Relaxed surfaces of Rb3ReO5 (P-1)

Miller indices refer to the conventional cell with roughly a = 6.4 Å, b = 10.9 Å, c = 11.0 Å, alpha = 82.5°, beta = 89.7°, gamma = 83.8°. A slab's termination, or an adsorbate's site, needn't be the most stable one. Unless it was free, the lattice is the bulk crystal's, which may come from another functional.

A (010) slab (20 O, 12 Rb and 4 Re atoms), relaxed in r2SCAN with the first 14 atoms held:
36
Lattice="6.4646 0 0 -0.0606 11.022 0 0 0 24.8868" pbc="T T F"
Rb 4.853 7.76 10.312
O 6.101 10.591 10.368
O 3.117 5.457 10.679
O 1.102 7.069 11.085
O 4.07 0.898 11.191
Rb 5.106 3.536 11.496
Rb 1.986 9.786 11.732
Rb 5.555 10.862 13.154
Rb 2.496 6.09 13.391
O 3.531 8.728 13.696
O 0.036 2.558 13.802
O 4.485 4.17 14.208
O 1.44 10.058 14.519
Rb 2.749 1.867 14.574
Rb 1.16 9.111 7.811
O 5.551 11.02 7.962
Rb 4.868 4.769 8.148
O 2.774 6.736 8.509
O 0.234 6.677 8.691
O 4.727 2.121 9.054
O 3.267 10.409 9.17
Rb 1.592 1.782 9.269
Re 4.773 0.38 9.509
O 0.966 4.386 9.605
Re 1.641 6.044 9.717
Re 5.961 3.583 15.169
O 0.171 5.241 15.282
Re 2.828 9.247 15.378
Rb 6.01 7.845 15.618
O 4.274 10.24 15.717
O 2.875 7.506 15.833
O 0.903 2.95 16.196
O 4.828 2.891 16.378
Rb 2.734 4.858 16.739
O 1.99 9.628 16.924
Rb 6.441 0.516 17.076

A (010) slab (20 O, 12 Rb and 4 Re atoms), relaxed in r2SCAN:
36
Lattice="6.4646 0 0 -0.0606 11.022 0 0 0 25.2792" pbc="T T F"
Rb 5.601 10.51 7.858
Rb 2.645 6.137 8.379
O 3.42 8.746 8.469
O 6.331 2.323 8.701
O 4.464 4.207 9.096
Rb 2.749 1.893 9.475
O 1.197 9.752 9.463
O 0.293 5.125 9.887
Re 5.93 3.517 9.954
Re 2.816 9.339 10.105
O 4.17 10.538 10.051
O 2.981 7.677 10.797
O 0.826 2.925 11.085
Rb 6.001 7.621 11.122
O 4.785 2.933 11.235
Rb 6.338 0.272 11.646
Rb 2.7 4.845 11.627
O 2.405 10.039 11.749
O 6.334 9.214 13.53
Rb 2.461 7.959 13.633
Rb 6.1 3.386 13.652
O 4.014 5.298 14.044
Rb 2.798 0.61 14.157
O 1.508 5.307 14.195
O 5.819 0.554 14.482
O 4.569 8.716 15.228
Re 5.923 9.914 15.174
Re 2.87 4.714 15.325
O 2.042 3.106 15.392
Rb 6.05 6.338 15.804
O 1.077 9.502 15.816
O 4.335 4.025 16.183
O 2.469 5.908 16.578
O 5.318 10.508 16.81
Rb 6.154 2.095 16.901
Rb 3.138 8.743 17.421

A (001) slab (20 O, 12 Rb and 4 Re atoms), relaxed in r2SCAN with the first 12 atoms held:
36
Lattice="6.4646 0 0 1.1977 10.8911 0 0 0 26.2296" pbc="T T F"
O 3.652 8.304 11.587
Rb 1.264 2.553 11.78
Rb 4.948 0.028 12.17
O 2.87 10.661 12.379
Rb 4.974 5.072 12.98
O 1.223 5.928 13.567
O 2.918 3.414 14.246
Rb 2.617 8.34 14.242
O 0.393 3.568 14.264
Re 1.771 4.711 14.764
O 6.743 10.323 14.841
Rb 1.64 0.988 15.026
O 4.696 2.926 8.023
Rb 1.658 2.976 8.381
Rb 5.409 0.296 8.634
O 4.041 5.333 8.838
Re 4.776 3.821 9.563
Rb 5.543 7.45 9.551
O 1.345 0.487 9.875
O 4.58 9.919 9.887
O 6.305 4.702 9.979
O 1.54 9.005 10.197
O 5.378 2.326 10.455
O 3.357 3.797 10.68
Rb 2.096 6.231 10.774
Re 3.014 9.855 10.781
O 3.252 5.736 15.21
O 4.614 9.356 16.055
Rb 5.048 3.154 16.332
O 1.085 4.843 16.397
Re 6.089 10.409 16.503
Rb 5.526 6.853 16.591
O 6.236 0.674 16.996
O 3.705 0.78 17.007
O 6.699 9.15 17.619
Rb 2.847 10.125 18.21

A (10-1) slab (40 O, 24 Rb and 8 Re atoms), relaxed in r2SCAN with the first 28 atoms held:
72
Lattice="10.9567 0 0 2.1168 12.6325 0 0 0 28.1203" pbc="T T F"
Rb 5.908 8.21 11.78
O 7.657 0.334 11.858
Rb 5.004 1.297 12.273
Rb 2.365 7.616 12.318
Re 9.608 7.981 12.426
O 8.458 9.357 12.413
O 10.146 0.429 12.547
Re 8.701 1.537 12.698
O 7.244 2.643 13.005
O 10.894 9.038 13.252
Rb 3.665 11.607 13.51
O 2.743 1.753 13.642
Rb 4.176 4.684 13.748
O 9.588 6.888 13.841
O 4.192 8.965 14.279
Rb 9.605 11.169 14.372
O 8.92 1.467 14.478
Rb 10.115 4.246 14.61
O 2.886 6.815 14.868
O 4.42 0.578 15.116
Re 2.962 1.684 15.423
O 1.517 2.792 15.574
O 5.322 6.497 15.707
Re 4.172 7.873 15.694
Rb 6.659 1.924 15.848
Rb 11.415 8.237 15.802
O 4.007 2.887 16.262
Rb 7.872 7.643 16.34
Rb 4.625 8.106 7.909
O 4.154 10.825 8.069
Rb 3.013 1.574 8.377
O 3.327 6.007 8.906
O 2.016 3.812 9.309
O 5.934 9.757 9.591
Re 4.595 11.046 9.771
O 4.479 3.368 10.042
O 3.354 12.363 9.984
Re 3.346 4.763 10.167
Rb 8.259 10.919 10.18
O 5.89 12.24 10.233
Rb 10.696 5.229 10.254
Rb 7.047 4.491 11.027
O 3.761 10.012 10.994
Rb 11.984 10.871 11.006
O 10.774 7.833 11.053
O 4.59 5.726 11.161
Rb 1.151 2.071 11.45
O 8.465 6.87 11.511
O 2.226 4.883 11.586
O 9.496 2.858 11.775
O 2.168 0.363 16.345
O 11.554 10.97 16.534
O 5.316 8.983 16.609
Rb 10.512 1.149 16.67
O 9.19 10.127 16.959
Rb 1.797 4.983 17.114
O 10.019 5.841 17.127
O 3.006 8.02 17.067
Rb 6.733 11.362 17.094
O 7.89 3.613 17.887
Rb 5.521 4.935 17.94
Rb 3.084 10.624 17.866
Re 10.434 11.09 17.953
O 10.426 3.49 18.136
O 9.301 12.485 18.078
Re 9.186 4.808 18.349
O 7.846 6.096 18.529
O 11.764 12.041 18.811
O 10.453 9.846 19.214
Rb 8.65 1.647 19.744
O 9.626 5.028 20.051
Rb 9.155 7.748 20.212

A (012) slab (60 O, 36 Rb and 12 Re atoms), relaxed in r2SCAN with the first 40 atoms held:
108
Lattice="6.4646 0 0 2.3347 23.1178 0 0 0 30.8501" pbc="T T F"
O 1.04 0.032 12.241
Rb 6.813 15.251 12.6
Rb 3.245 13.539 13.1
O 6.683 5.641 13.459
Rb 7.656 18.952 13.462
Rb 5.166 1.496 13.706
O 2.698 16.239 13.838
O 5.655 17.23 13.993
O 4.545 4.256 14.08
Rb 3.972 21.361 14.312
O 7.248 21.687 14.25
Rb 2.777 6.925 14.358
Rb 6.111 11.49 14.487
O 3.61 18.482 14.744
O 4.055 9.43 14.818
O 4.789 14.997 14.787
Re 4.134 16.733 14.807
O 1.53 9.558 14.907
Re 6.012 4.941 14.962
O 6.561 3.302 15.442
O 2.36 11.967 15.408
O 0.926 5.711 15.944
Re 2.908 10.328 15.888
O 4.866 5.838 16.032
Re 7.121 21.654 16.043
O 4.131 0.272 16.063
O 7.645 19.905 16.106
Rb 2.809 3.778 16.363
Rb 6.144 8.344 16.492
Rb 7.283 17.026 16.538
O 4.007 16.7 16.6
O 4.375 11.013 16.77
O 5.601 21.157 16.857
O 8.557 22.147 17.012
Rb 3.754 13.773 17.144
O 2.238 9.628 17.391
Rb 3.599 19.435 17.388
Rb 5.676 1.73 17.75
Rb 2.108 0.018 18.25
O 7.881 15.237 18.609
O 7.495 19.277 8.345
Rb 6.255 9.098 8.405
O 2.038 7.321 8.607
Rb 0.61 4.907 8.847
Rb 6.286 15.203 8.796
O 5.897 11.995 9.013
Rb 3.612 20.632 9.003
O 5.534 17.678 9.117
O 5.122 6.817 9.297
Rb 4.681 1.995 9.422
Rb 2.952 11.469 9.354
O 2.677 0.027 9.617
O 3.167 5.247 9.654
Re 3.386 7.058 9.745
O 0.14 0.133 9.811
O 3.753 8.891 9.768
Re 6.951 18.587 9.859
O 0.912 2.517 10.421
O 7.621 16.971 10.411
Re 1.549 0.852 10.74
O 6.967 10.373 10.72
Re 6.132 12.021 10.789
O 8.334 19.411 10.807
O 5.264 13.639 10.914
O 5.779 19.539 10.85
Rb 3.781 17.586 11.266
Rb 7.084 21.943 11.314
O 7.648 12.74 11.438
O 2.984 7.098 11.504
O 3.046 1.567 11.601
Rb 5.972 7.975 11.907
O 4.902 11.329 11.905
Rb 2.465 4.175 12.088
Rb 2.696 9.777 12.276
Rb 6.224 5.492 18.575
Rb 6.455 11.094 18.762
O 4.019 3.94 18.945
Rb 2.948 7.294 18.943
O 5.874 13.702 19.249
O 5.937 8.171 19.346
O 1.272 2.528 19.412
Rb 4.172 16.444 19.536
Rb 7.474 20.801 19.584
O 3.657 1.63 19.936
O 5.476 18.848 20
O 2.921 18.975 20.043
Re 2.789 3.248 20.061
O 1.954 4.896 20.13
Re 7.371 14.417 20.11
O 1.544 12.751 20.429
O 3.634 21.416 20.44
O 2.316 15.136 21.039
Re 4.304 19.8 20.991
O 5.167 6.378 21.082
Re 5.535 8.211 21.105
O 5.753 10.021 21.196
O 6.243 15.242 21.234
Rb 4.24 13.274 21.428
Rb 5.968 3.8 21.496
O 3.799 8.451 21.553
O 5.721 20.709 21.733
O 3.023 3.274 21.837
Rb 7.643 17.755 21.847
Rb 1.846 10.362 22.003
Rb 2.635 0.065 22.054
O 6.882 7.948 22.243
Rb 2.666 6.171 22.445
O 3.76 19.109 22.505
